Relaxed point defects in Ca3H5Cl (Cmcm)

Each is one defect in a periodic cell, named by the atoms that it adds and removes. Nearby atoms may have rearranged, and its site needn't be the most stable one. Unless it was free, the lattice is the bulk crystal's, which may come from another functional.

One Cl vacancy (Ca30Cl9H50, charge -1), loosely relaxed in r2SCAN:
89
Lattice="0 0 10.6503 -9.3304 -6.2168 0 9.3304 -6.2168 0" pbc="T T T"
H 5.592 -6.208 0.023
H 0.001 -0.003 0.055
Ca -0.001 -7.752 0.453
Ca -3.726 -7.748 0.456
Ca 3.729 -7.748 0.457
Ca -1.82 -1.561 0.515
Ca 1.825 -1.561 0.515
H 0.001 -10.035 0.743
H -5.603 -3.805 0.729
H -1.913 -3.827 0.682
H 1.912 -3.827 0.682
H 5.605 -3.806 0.729
H -7.434 -5.68 1.492
H -3.714 -5.666 1.489
H 0.001 -5.709 1.485
H 3.71 -5.668 1.49
H 7.442 -5.675 1.495
Ca 0.005 -11.53 2.667
Cl -5.568 -8.129 2.658
Cl -1.863 -8.09 2.658
Cl 1.862 -8.091 2.658
Cl 5.57 -8.136 2.664
Ca -5.583 -5.206 2.658
Ca 5.581 -5.21 2.65
Ca -1.831 -5.113 2.66
Ca 1.832 -5.114 2.663
H -7.429 -5.674 3.826
H -3.715 -5.667 3.829
H 0 -5.709 3.833
H 3.718 -5.67 3.829
H 7.43 -5.679 3.824
H -0.001 -10.032 4.577
H -5.601 -3.807 4.592
H -1.91 -3.826 4.639
H 1.916 -3.825 4.637
H 5.604 -3.808 4.586
Ca -1.816 -1.559 4.802
Ca 1.818 -1.558 4.802
Ca -3.723 -7.75 4.862
Ca -0.001 -7.752 4.864
Ca 3.724 -7.75 4.861
H 0 0.001 5.245
H -5.589 -6.214 5.323
H 1.876 -6.23 5.35
H 5.592 -6.216 5.332
H -1.874 -6.232 5.351
Ca 0.004 -4.639 5.743
Ca -1.862 -10.899 5.766
Ca 1.862 -10.897 5.766
Ca -3.734 -4.673 5.787
Ca 3.739 -4.673 5.786
H -5.594 -8.613 6.058
H -1.865 -8.623 6.068
H 1.863 -8.622 6.069
H 5.595 -8.614 6.058
H 0.001 -2.399 6.089
H -7.478 -6.751 6.795
H 3.739 -6.75 6.822
H 7.479 -6.755 6.796
H -3.738 -6.75 6.822
H 0.002 -6.733 6.813
Cl 0.001 -10.548 7.984
Ca -5.614 -7.228 7.983
Ca -1.855 -7.204 7.985
Ca 1.859 -7.204 7.987
Ca 5.615 -7.23 7.979
Cl -5.609 -4.318 7.983
Cl -1.867 -4.304 7.985
Cl 1.869 -4.305 7.985
Cl 5.612 -4.319 7.985
Ca 0 -1.023 7.989
H -3.739 -6.748 9.146
H 3.745 -6.748 9.149
H -7.473 -6.755 9.172
H 7.471 -6.753 9.174
H 0.002 -6.734 9.157
H -5.591 -8.613 9.909
H -1.863 -8.624 9.9
H 1.866 -8.624 9.902
H 5.595 -8.612 9.91
H 0.002 -2.399 9.882
Ca -1.86 -10.9 10.202
Ca 1.864 -10.901 10.202
Ca -3.736 -4.672 10.182
Ca 3.737 -4.669 10.183
Ca -0.002 -4.639 10.225
H -5.59 -6.21 10.645
H -1.875 -6.232 10.612
H 1.876 -6.234 10.613

One H vacancy (Ca30Cl10H49, charge -1), loosely relaxed in r2SCAN:
89
Lattice="0 0 10.6503 -9.3304 -6.2168 0 9.3304 -6.2168 0" pbc="T T T"
H 1.868 -6.221 0.001
H 5.57 -6.222 0
Ca -3.728 -7.763 0.449
Ca -0.002 -7.766 0.449
Ca 3.736 -7.763 0.452
Ca 1.852 -1.551 0.462
Ca -1.849 -1.538 0.461
H -0.003 -10.023 0.717
H -5.587 -3.813 0.74
H -1.878 -3.829 0.738
H 1.879 -3.841 0.738
H 5.589 -3.81 0.741
H -7.458 -5.729 1.47
H -3.727 -5.686 1.495
H 0.003 -5.687 1.497
H 3.731 -5.693 1.497
H 7.46 -5.685 1.47
Ca 0.002 -11.479 2.567
Cl -5.589 -8.126 2.664
Cl -1.868 -8.09 2.67
Cl 1.868 -8.12 2.662
Cl 5.605 -8.117 2.671
Ca -5.608 -5.218 2.658
Ca -1.862 -5.201 2.659
Ca 1.868 -5.205 2.664
Ca 5.613 -5.212 2.654
Cl 0.005 -1.978 2.69
H -7.468 -5.673 3.831
H -3.729 -5.693 3.829
H 0 -5.686 3.833
H 3.737 -5.684 3.832
H 7.471 -5.707 3.831
H -0.007 -10.031 4.571
H -5.596 -3.812 4.586
H -1.878 -3.825 4.595
H 1.889 -3.819 4.593
H 5.608 -3.815 4.588
Ca -3.74 -7.761 4.863
Ca -0.003 -7.768 4.866
Ca 3.744 -7.756 4.863
Ca -1.847 -1.548 4.869
Ca 1.854 -1.539 4.865
H -5.592 -6.217 5.311
H -1.867 -6.217 5.336
H 1.872 -6.22 5.311
H 5.596 -6.217 5.328
H 0.002 -0.003 5.322
Ca -1.848 -10.896 5.779
Ca 1.849 -10.886 5.775
Ca -3.74 -4.68 5.782
Ca 0.009 -4.67 5.777
Ca 3.745 -4.675 5.783
H -5.603 -8.62 6.057
H -1.884 -8.617 6.052
H 1.882 -8.611 6.05
H 5.6 -8.623 6.06
H 0.011 -2.405 6.073
H 0.004 -6.751 6.812
H 7.47 -6.763 6.813
H -7.465 -6.729 6.813
H -3.734 -6.75 6.812
H 3.735 -6.742 6.817
Cl -0.001 -10.463 7.952
Ca -5.607 -7.225 7.996
Ca -1.866 -7.232 7.982
Ca 1.868 -7.237 7.985
Ca 5.612 -7.219 7.992
Cl -5.602 -4.321 7.972
Cl -1.864 -4.317 7.982
Cl 1.871 -4.347 7.976
Cl 5.596 -4.311 7.98
Ca 0.001 -0.958 8.078
H 0.002 -6.75 9.148
H -3.724 -6.744 9.148
H -7.457 -6.753 9.175
H 3.73 -6.752 9.151
H 7.464 -6.71 9.176
H -5.584 -8.629 9.905
H -1.873 -8.598 9.906
H 1.881 -8.608 9.907
H 5.591 -8.626 9.906
H 0.008 -2.415 9.929
Ca -1.846 -10.887 10.182
Ca 1.854 -10.899 10.183
Ca -3.733 -4.676 10.192
Ca 0.005 -4.672 10.195
Ca 3.734 -4.674 10.194
H -5.566 -6.216 10.636
H -1.863 -6.216 10.645

One Ca vacancy (Ca29Cl10H50, charge -2), loosely relaxed in r2SCAN:
89
Lattice="0 0 10.6503 -9.3304 -6.2168 0 9.3304 -6.2168 0" pbc="T T T"
H -5.617 -6.205 0.032
H 5.617 -6.205 0.033
Ca -3.66 -7.744 0.444
Ca 3.66 -7.743 0.444
Ca 1.872 -1.55 0.448
Ca -1.872 -1.549 0.451
H -0.001 -10.152 0.718
H -5.594 -3.809 0.782
H -1.952 -3.786 0.757
H 1.949 -3.788 0.754
H 5.593 -3.809 0.781
H -7.474 -5.698 1.497
H -3.754 -5.685 1.512
H 3.75 -5.685 1.511
H 7.473 -5.697 1.497
H 0.001 -5.268 1.631
Ca 0 -11.365 2.639
Ca -1.863 -5.266 2.649
Cl -1.914 -8.158 2.73
Cl 1.914 -8.158 2.729
Cl -5.605 -8.1 2.678
Cl 5.603 -8.098 2.678
Ca 1.862 -5.265 2.656
Ca -5.606 -5.206 2.659
Ca 5.605 -5.204 2.657
Cl 0.001 -1.854 2.671
H -7.476 -5.676 3.839
H -3.757 -5.685 3.843
H 3.759 -5.683 3.843
H 7.475 -5.676 3.838
H -0.003 -5.754 3.858
H 0 -10.056 4.619
H -5.582 -3.837 4.614
H -1.856 -3.817 4.576
H 1.855 -3.816 4.577
H 5.583 -3.838 4.613
Ca -3.712 -7.775 4.864
Ca 0 -7.787 4.852
Ca 3.71 -7.773 4.865
Ca -1.861 -1.546 4.863
Ca 1.859 -1.547 4.865
H -5.613 -6.241 5.329
H -1.887 -6.202 5.305
H 1.886 -6.199 5.293
H 5.613 -6.241 5.332
H -0.002 -0.015 5.356
Ca -1.868 -10.899 5.792
Ca 1.867 -10.9 5.793
Ca -3.718 -4.693 5.784
Ca -0.001 -4.704 5.782
Ca 3.72 -4.692 5.785
H -5.599 -8.631 6.05
H 5.598 -8.631 6.049
H -1.867 -8.632 6.081
H 1.866 -8.632 6.079
H -0.002 -2.414 6.055
H -7.471 -6.773 6.822
H -3.717 -6.768 6.817
H 0.003 -6.773 6.779
H 3.712 -6.767 6.817
H 7.471 -6.775 6.823
Cl -5.57 -4.393 7.938
Cl 5.57 -4.391 7.939
Cl -0.001 -10.557 7.979
Ca -5.59 -7.245 7.983
Ca 5.583 -7.244 7.981
Cl -1.875 -4.263 7.96
Cl 1.875 -4.265 7.959
Ca 0.003 -1.035 8.024
Ca -1.836 -7.197 8.084
Ca 1.838 -7.199 8.09
H -3.783 -6.69 9.145
H 3.784 -6.69 9.146
H -0.002 -6.642 9.073
H -7.451 -6.744 9.154
H 7.45 -6.745 9.154
H -2.203 -8.71 9.691
H 2.204 -8.712 9.693
H -5.57 -8.605 9.902
H 5.571 -8.605 9.902
H -0.001 -2.466 9.915
Ca -1.843 -10.837 10.209
Ca 1.842 -10.839 10.208
Ca -3.746 -4.663 10.204
Ca 3.746 -4.662 10.203
Ca -0.002 -4.835 10.251
H -1.998 -6.103 10.58
H 1.997 -6.108 10.569
H -0.001 -0.086 10.603

One interstitial Cl atom (Ca30Cl11H50, charge +1), loosely relaxed in r2SCAN:
91
Lattice="0 0 10.6503 -9.3304 -6.2168 0 9.3304 -6.2168 0" pbc="T T T"
H -5.609 -6.158 0.021
H 5.633 -6.093 0.013
H -1.946 -6.223 0.449
Ca -1.837 -1.233 0.442
Ca -3.85 -7.79 0.498
Ca 0.164 -7.795 0.509
Ca 3.796 -7.678 0.476
Ca 1.846 -1.461 0.472
H 0.051 -9.981 0.727
H 5.589 -3.763 0.724
H -5.587 -3.752 0.761
H 1.901 -3.753 0.761
Cl -1.839 -3.764 0.985
H -3.658 -5.794 1.479
H -0.003 -5.791 1.488
H -7.449 -5.603 1.507
H 3.749 -5.606 1.506
H 7.491 -5.471 1.505
Ca 0.029 -11.296 2.697
Cl -1.841 -8.228 2.674
Cl -5.618 -8.101 2.691
Cl 1.926 -8.105 2.695
Cl 5.59 -7.932 2.702
Ca -5.577 -5.162 2.678
Ca 1.895 -5.155 2.691
Ca 5.612 -5.091 2.687
Cl 0.047 -1.707 2.693
Ca -1.84 -5.432 3.019
H -3.785 -5.707 3.904
H 0.101 -5.709 3.914
H -7.429 -5.624 3.853
H 3.744 -5.624 3.856
H 7.483 -5.622 3.85
H 0.045 -9.994 4.634
H -5.551 -3.777 4.611
H 1.858 -3.775 4.611
H 5.597 -3.781 4.628
H -1.842 -3.811 4.656
Ca -3.771 -7.766 4.898
Ca 0.083 -7.765 4.911
Ca 3.779 -7.708 4.897
Ca -1.847 -1.498 4.873
Ca 1.862 -1.492 4.898
H -1.844 -6.209 5.287
H 0.026 -12.38 5.408
H -5.582 -6.185 5.407
H 1.895 -6.182 5.408
H 5.613 -6.166 5.423
Ca -1.845 -10.848 5.798
Ca 1.89 -10.847 5.803
Ca -3.737 -4.634 5.842
Ca 0.046 -4.631 5.849
Ca 3.752 -4.631 5.803
H -1.848 -8.585 6.017
H -5.61 -8.583 6.077
H 1.922 -8.579 6.089
H 5.633 -8.582 6.098
H 0.006 -2.362 6.099
H -7.443 -6.696 6.84
H -3.715 -6.734 6.847
H 3.746 -6.697 6.849
H 7.488 -6.692 6.819
H 0.025 -6.73 6.862
Ca -1.848 -7.288 7.892
Cl 0.01 -10.356 7.996
Ca -5.606 -7.2 7.982
Ca 1.909 -7.192 8.01
Ca 5.626 -7.12 7.961
Cl -5.621 -4.263 7.99
Cl 1.931 -4.261 7.989
Cl 5.63 -4.148 8.002
Ca 0.019 -0.892 7.97
Cl -1.849 -4.379 8.061
H 7.482 -6.551 9.124
H -7.447 -6.662 9.167
H -3.649 -6.699 9.225
H 3.773 -6.666 9.17
H -0.082 -6.692 9.253
H -5.628 -8.563 9.927
H 1.941 -8.567 9.934
H 5.602 -8.522 9.877
H 0.042 -2.306 9.869
H -1.848 -8.467 9.977
Ca -3.914 -4.6 10.143
Ca 0.224 -4.601 10.149
Ca 1.856 -10.836 10.197
Ca -1.839 -10.732 10.185
Ca 3.779 -4.619 10.197
H -1.825 -6.688 10.459
H 0.012 -12.314 10.633
H 1.916 -6.172 10.621

One interstitial Cl atom (Ca30Cl11H50, charge -1), relaxed in r2SCAN:
91
Lattice="0 0 10.6503 -9.3304 -6.2168 0 9.3304 -6.2168 0" pbc="T T T"
H 0.003 -12.393 0.042
H -1.87 -6.174 0.048
Ca -3.748 -7.655 0.41
Ca -0.043 -7.74 0.411
Ca 3.732 -7.737 0.37
Ca -1.83 -1.521 0.415
Ca 1.88 -1.445 0.41
H 3.729 -9.938 0.519
H -0.068 -9.988 0.668
H -1.803 -3.768 0.665
H 1.852 -3.778 0.684
H 5.606 -3.777 0.696
H -7.449 -5.408 1.419
H -3.75 -5.404 1.415
H 3.715 -5.838 1.47
H 0.032 -5.7 1.483
H 7.44 -5.694 1.484
Cl -5.595 -7.195 2.394
Ca 0.01 -11.361 2.601
Cl 1.859 -8.32 2.615
Cl 5.601 -8.321 2.619
Cl -1.909 -8.069 2.629
Ca -1.878 -5.141 2.592
Ca -5.601 -4.648 2.602
Cl 0.039 -1.857 2.625
Ca 5.581 -5.37 2.729
Ca 1.869 -5.382 2.763
Cl 3.716 -3.584 3.207
H 3.739 -6.134 3.809
H -0.067 -5.735 3.831
H 7.508 -5.736 3.825
H -7.446 -5.524 3.785
H -3.749 -5.518 3.786
H -0.026 -10.034 4.578
H -1.847 -3.817 4.581
H -5.602 -3.809 4.702
H -3.523 -10.067 4.778
Ca -3.799 -7.781 4.779
H 1.646 -3.849 4.782
Ca 1.926 -1.569 4.782
Ca -0.036 -7.78 4.865
Ca -1.835 -1.561 4.863
Ca 3.727 -7.848 4.965
H 1.826 -6.281 5.241
H 5.632 -6.282 5.281
H 0.027 -0.023 5.341
H -5.6 -6.235 5.429
H -1.901 -6.242 5.366
Ca 3.731 -4.69 5.687
Ca -1.831 -10.905 5.79
Ca 1.846 -10.912 5.778
Ca -3.719 -4.695 5.78
Ca -0.044 -4.689 5.796
H -5.6 -8.638 6.051
H -1.835 -8.622 6.06
H 1.818 -8.633 6.09
H 5.639 -8.634 6.088
H -0.04 -2.403 6.061
H -7.468 -6.787 6.765
H -3.738 -6.79 6.767
H 0.004 -6.751 6.802
H 7.465 -6.751 6.803
H 3.721 -6.731 6.823
Ca -1.874 -7.24 7.908
Cl -5.602 -4.232 7.913
Ca 0.008 -1.027 7.915
Cl -0.019 -10.533 7.968
Ca -5.605 -7.169 7.957
Ca 1.846 -7.178 8.001
Ca 5.609 -7.183 7.98
Cl -1.854 -4.306 7.971
Cl 1.873 -4.313 7.977
Cl 5.587 -4.317 7.982
H -7.518 -6.703 9.092
H -3.682 -6.696 9.088
H -0.046 -6.712 9.13
H 3.738 -6.699 9.125
H 7.494 -6.711 9.13
H 5.633 -8.574 9.85
H -5.597 -8.57 9.886
H -1.883 -8.586 9.865
H 1.826 -8.582 9.852
H 0.008 -2.369 9.866
Ca 1.846 -10.83 10.089
Ca -3.719 -4.607 10.087
Ca -1.905 -10.859 10.188
Ca 0.036 -4.644 10.186
Ca 3.726 -4.632 10.237
H -5.6 -6.123 10.317
H 1.845 -6.251 10.554
H 5.613 -6.239 10.608

One interstitial H atom (Ca30Cl10H51, charge +1), loosely relaxed in r2SCAN:
91
Lattice="0 0 10.6503 -9.3304 -6.2168 0 9.3304 -6.2168 0" pbc="T T T"
H -1.854 -6.172 0.061
H 5.584 -6.172 0.06
H 1.857 -5.991 0.398
Ca -0.104 -7.783 0.517
Ca 3.833 -7.781 0.523
Ca -3.742 -7.716 0.485
Ca -1.857 -1.496 0.485
Ca 1.865 -1.529 0.466
H 1.863 -3.88 0.674
H -0.004 -10.017 0.779
H -5.596 -3.8 0.776
H -1.886 -3.771 0.756
H 5.616 -3.772 0.757
H -7.463 -5.682 1.513
H -3.744 -5.66 1.516
H 0.107 -5.661 1.476
H 3.622 -5.663 1.475
H 7.471 -5.657 1.516
Cl 1.862 -8.018 2.647
Ca -0.003 -11.425 2.709
Cl -5.622 -8.153 2.677
Cl -1.89 -8.085 2.696
Cl 5.622 -8.085 2.697
Ca -5.594 -5.206 2.713
Ca -1.874 -5.156 2.671
Ca 5.597 -5.158 2.671
Cl 0.021 -1.937 2.676
Ca 1.868 -5.089 2.86
H -7.466 -5.669 3.853
H -3.712 -5.663 3.854
H 7.443 -5.663 3.852
H -0.027 -5.627 3.863
H 3.757 -5.627 3.864
H -0.002 -9.993 4.588
H -5.599 -3.776 4.591
H -1.863 -3.783 4.621
H 5.596 -3.783 4.62
H 1.865 -3.763 4.702
Ca -3.744 -7.729 4.906
Ca -0.022 -7.727 4.866
Ca 3.749 -7.725 4.862
Ca -1.854 -1.512 4.907
Ca 1.864 -1.503 4.92
H -0.004 -12.39 5.32
H -5.597 -6.171 5.31
H 1.865 -6.166 5.312
H -1.86 -6.187 5.391
H 5.59 -6.187 5.388
Ca -1.862 -10.848 5.798
Ca 1.863 -10.845 5.788
Ca -3.735 -4.631 5.797
Ca -0.021 -4.634 5.846
Ca 3.753 -4.631 5.844
H 1.865 -8.585 6.004
H -5.604 -8.576 6.121
H -1.874 -8.581 6.082
H 5.602 -8.581 6.081
H 0.004 -2.362 6.121
H -7.463 -6.669 6.85
H 0.002 -6.737 6.845
H 3.728 -6.738 6.847
H -3.741 -6.695 6.851
H 7.469 -6.696 6.85
Ca 1.861 -7.303 7.887
Cl 0.018 -10.42 8.016
Ca -5.6 -7.155 8.035
Ca -1.866 -7.197 7.995
Ca 5.603 -7.198 7.995
Cl -1.891 -4.274 8.02
Cl 5.621 -4.276 8.02
Cl -5.618 -4.204 8.015
Ca 0 -0.936 8.027
Cl 1.868 -4.36 8.054
H -7.467 -6.698 9.189
H -3.713 -6.7 9.185
H 0.094 -6.695 9.24
H 3.637 -6.695 9.24
H 7.446 -6.699 9.185
H -5.588 -8.567 9.933
H -1.88 -8.58 9.943
H 5.61 -8.581 9.943
H -0.011 -2.35 9.932
H 1.867 -8.492 10.024
Ca -1.85 -10.856 10.218
Ca 1.865 -10.849 10.23
Ca -3.749 -4.644 10.219
Ca -0.096 -4.576 10.188
Ca 3.827 -4.574 10.192
H 1.86 -6.428 10.378
H -0.002 -12.404 10.635
H -5.599 -6.19 10.626

One interstitial H atom (Ca30Cl10H51, charge -1), relaxed in r2SCAN:
91
Lattice="0 0 10.6503 -9.3304 -6.2168 0 9.3304 -6.2168 0" pbc="T T T"
H 1.83 -6.222 0.029
H 5.634 -6.222 0.027
Ca 3.731 -7.832 0.374
Ca -0.002 -7.745 0.437
Ca -1.87 -1.527 0.441
Ca -3.753 -7.755 0.474
Ca 1.883 -1.538 0.47
H -3.564 -10.002 0.638
H 1.694 -3.786 0.637
H -0.004 -10.02 0.71
H -5.601 -3.824 0.666
H -1.867 -3.802 0.711
H 3.731 -6.098 1.497
H -0.032 -5.682 1.468
H 7.494 -5.681 1.469
H -7.49 -5.623 1.487
H -3.711 -5.623 1.487
H 3.73 -4.045 1.869
Ca 1.974 -5.203 2.521
Ca 5.488 -5.204 2.52
Ca -5.601 -5.029 2.64
Ca -0.022 -11.369 2.7
Cl 1.839 -8.221 2.664
Cl 5.619 -8.224 2.666
Cl -1.867 -8.066 2.653
Cl -5.601 -7.756 2.734
Ca -1.848 -5.154 2.697
Cl 0 -1.848 2.652
H 3.731 -5.75 3.84
H -7.446 -5.576 3.835
H -3.754 -5.575 3.834
H 0.068 -5.646 3.805
H 7.393 -5.645 3.805
H -0.033 -9.982 4.606
H -5.6 -3.771 4.642
H -1.835 -3.765 4.605
H 1.883 -3.765 4.577
H 5.579 -3.766 4.577
Ca -3.738 -7.697 4.853
Ca -0.007 -7.713 4.855
Ca 3.73 -7.735 4.863
Ca -1.864 -1.495 4.852
Ca 1.868 -1.48 4.855
H -0.01 -12.375 5.218
H -1.862 -6.158 5.221
H 1.861 -6.211 5.42
H 5.6 -6.212 5.42
H -5.599 -6.165 5.453
Ca 3.731 -4.638 5.745
Ca -1.905 -10.843 5.754
Ca 1.857 -10.846 5.792
Ca -3.726 -4.629 5.791
Ca 0.038 -4.628 5.755
H -5.599 -8.575 6.054
H -1.874 -8.569 6.054
H 1.854 -8.586 6.064
H 5.606 -8.586 6.063
H 0.001 -2.353 6.051
H -7.502 -6.705 6.815
H -3.699 -6.705 6.818
H -0.037 -6.701 6.803
H 3.73 -6.721 6.803
H 7.498 -6.703 6.804
Ca 1.864 -7.154 7.941
Ca 5.591 -7.154 7.944
Cl -0.01 -10.513 7.955
Ca -5.605 -7.204 7.957
Ca -1.863 -7.204 8.021
Cl -5.6 -4.289 7.992
Cl -1.861 -4.291 7.955
Cl 1.877 -4.264 7.991
Cl 5.586 -4.265 7.988
Ca 0.003 -0.99 8.021
H -3.756 -6.757 9.15
H 0.016 -6.726 9.138
H 3.729 -6.708 9.144
H 7.447 -6.728 9.136
H -7.445 -6.756 9.151
H -5.599 -8.599 9.947
H -1.835 -8.597 9.883
H 1.843 -8.617 9.859
H 5.619 -8.617 9.858
H -0.037 -2.381 9.886
Ca -1.847 -10.875 10.165
Ca 1.848 -10.893 10.165
Ca -3.718 -4.676 10.166
Ca -0.024 -4.659 10.163
Ca 3.731 -4.644 10.366
H -9.318 -6.222 10.542
H -1.883 -6.22 10.543
H -5.6 -6.182 10.633

One interstitial Ca atom (Ca31Cl10H50, charge +2), relaxed in r2SCAN:
91
Lattice="0 0 10.6503 -9.3304 -6.2168 0 9.3304 -6.2168 0" pbc="T T T"
H 1.857 -6.208 0.174
H 5.604 -6.207 0.174
Ca -0.089 -7.838 0.41
Ca 3.732 -7.802 0.403
Ca -3.737 -7.653 0.418
Ca -1.781 -1.622 0.411
Ca 1.87 -1.437 0.417
H -5.6 -3.774 0.591
H -0.052 -10.069 0.689
H -1.818 -3.852 0.688
H 2.089 -3.796 1.068
H 5.374 -3.796 1.068
H -0.14 -5.789 1.454
H 7.602 -5.79 1.454
H 3.731 -5.667 1.546
H -7.437 -5.56 1.455
H -3.762 -5.56 1.455
Cl 1.875 -8.409 2.648
Cl 5.587 -8.41 2.649
Cl -1.927 -8.076 2.647
Ca 1.655 -5.671 2.63
Ca 5.807 -5.671 2.63
Ca -5.598 -4.765 2.638
Cl 0.058 -1.859 2.646
Ca 0.065 -11.366 2.682
Cl -5.6 -7.452 2.664
Ca -1.934 -5.149 2.681
Ca 3.731 -3.722 2.652
H 3.73 -5.678 3.745
H -0.106 -5.762 3.841
H 7.569 -5.762 3.841
H -7.403 -5.545 3.845
H -3.796 -5.545 3.846
H 2.091 -3.794 4.235
H 5.37 -3.794 4.234
H -0.054 -10.044 4.616
H -1.814 -3.827 4.618
H -5.599 -3.774 4.705
Ca -0.092 -7.818 4.886
Ca 3.73 -7.798 4.886
Ca -3.738 -7.648 4.883
Ca -1.775 -1.599 4.885
Ca 1.868 -1.431 4.883
H 1.861 -6.204 5.154
H 5.602 -6.205 5.152
H -9.308 -6.209 5.319
H -1.891 -6.209 5.318
H -5.6 -6.2 5.528
Ca -1.838 -10.928 5.777
Ca 1.864 -10.847 5.826
Ca -0.029 -4.713 5.779
Ca 3.731 -4.722 5.803
Ca -3.733 -4.632 5.827
H -1.971 -8.658 6.025
H -5.601 -8.65 5.987
H 1.829 -8.585 6.021
H 5.634 -8.586 6.021
H 0.102 -2.442 6.025
H -0.004 -6.766 6.806
H 3.731 -6.765 6.798
H 7.465 -6.766 6.806
H -7.496 -6.709 6.835
H -3.703 -6.709 6.834
Ca -5.598 -7.164 7.944
Cl -0.032 -10.467 7.971
Ca 1.858 -7.312 7.966
Ca 5.602 -7.311 7.968
Ca -1.887 -7.233 8.009
Cl 1.869 -4.389 7.979
Cl 5.595 -4.39 7.978
Cl -1.837 -4.25 7.971
Cl -5.6 -4.149 7.979
Ca 0.018 -1.017 8.009
H 0.027 -6.784 9.145
H 3.73 -6.762 9.146
H 7.435 -6.785 9.145
H -7.451 -6.725 9.111
H -3.748 -6.725 9.112
H -1.972 -8.68 9.93
H 1.83 -8.592 9.925
H 5.632 -8.593 9.925
H 0.104 -2.463 9.93
H -5.598 -8.649 9.979
Ca 1.863 -10.856 10.122
Ca 3.732 -4.72 10.145
Ca -3.733 -4.641 10.121
Ca -1.831 -10.947 10.171
Ca -0.038 -4.73 10.171
H -1.889 -6.254 10.489
H -5.6 -6.186 10.492
H 0.02 -0.038 10.491

One interstitial Ca atom (Ca31Cl10H50, charge +1, atomic moments summing to 0.3 μB), relaxed in r2SCAN:
91
Lattice="0 0 10.6503 -9.3304 -6.2168 0 9.3304 -6.2168 0" pbc="T T T"
H 1.858 -6.222 0.166
H 5.605 -6.221 0.165
Ca -0.085 -7.836 0.411
Ca 3.733 -7.79 0.419
Ca -3.747 -7.669 0.417
Ca -1.781 -1.619 0.413
Ca 1.881 -1.454 0.414
H -5.601 -3.772 0.587
H -0.049 -10.068 0.679
H -1.823 -3.851 0.679
H 5.398 -3.792 1.05
H 2.06 -3.794 1.054
H -0.128 -5.804 1.457
H 7.59 -5.803 1.455
H 3.731 -5.664 1.544
H -7.436 -5.555 1.453
H -3.764 -5.553 1.454
Cl 1.858 -8.442 2.647
Cl -1.923 -8.042 2.645
Ca 1.682 -5.678 2.637
Ca 5.778 -5.678 2.633
Ca -5.599 -4.757 2.641
Cl 0.06 -1.825 2.645
Ca 0.045 -11.365 2.677
Cl 5.605 -8.442 2.65
Cl -5.6 -7.431 2.658
Ca -1.916 -5.149 2.674
Ca 3.731 -3.698 2.655
H -0.102 -5.786 3.84
H 7.562 -5.788 3.837
H 3.73 -5.668 3.752
H -7.409 -5.542 3.845
H -3.789 -5.542 3.846
H 2.064 -3.79 4.255
H 5.402 -3.791 4.251
H -0.049 -10.049 4.623
H -1.815 -3.832 4.624
H -5.598 -3.773 4.71
Ca -0.092 -7.821 4.884
Ca 3.729 -7.788 4.873
Ca -3.743 -7.664 4.879
Ca -1.778 -1.603 4.882
Ca 1.872 -1.447 4.885
H 1.861 -6.22 5.156
H 5.601 -6.22 5.157
H -9.308 -6.214 5.337
H -1.893 -6.215 5.341
H -5.598 -6.198 5.519
Ca -1.854 -10.929 5.752
Ca 1.861 -10.853 5.822
Ca -0.015 -4.714 5.76
Ca 3.73 -4.702 5.788
Ca -3.728 -4.637 5.822
H -1.969 -8.656 6.033
H -5.607 -8.633 6.024
H 1.829 -8.591 6.029
H 5.627 -8.592 6.03
H 0.091 -2.439 6.037
H 0.004 -6.767 6.803
H 3.729 -6.767 6.796
H 7.459 -6.768 6.803
H -7.494 -6.706 6.835
H -3.706 -6.715 6.836
Cl -0.034 -10.478 7.968
Ca 1.859 -7.292 7.97
Ca 5.599 -7.292 7.967
Ca -5.604 -7.158 7.957
Ca -1.873 -7.225 8.002
Cl 1.862 -4.383 7.978
Cl 5.6 -4.382 7.975
Cl -1.837 -4.262 7.971
Cl -5.6 -4.173 7.974
Ca 0.014 -1.008 8.001
H 0.027 -6.781 9.149
H 7.436 -6.782 9.147
H -7.462 -6.725 9.113
H -3.737 -6.72 9.11
H 3.731 -6.761 9.152
H -1.962 -8.672 9.918
H -5.59 -8.633 9.933
H 1.839 -8.597 9.916
H 5.63 -8.596 9.917
H 0.099 -2.456 9.922
Ca 1.861 -10.861 10.121
Ca -3.732 -4.643 10.123
Ca -1.846 -10.942 10.187
Ca -0.022 -4.727 10.19
Ca 3.731 -4.698 10.164
H -5.6 -6.184 10.479
H -1.89 -6.25 10.503
H 0.021 -0.034 10.501
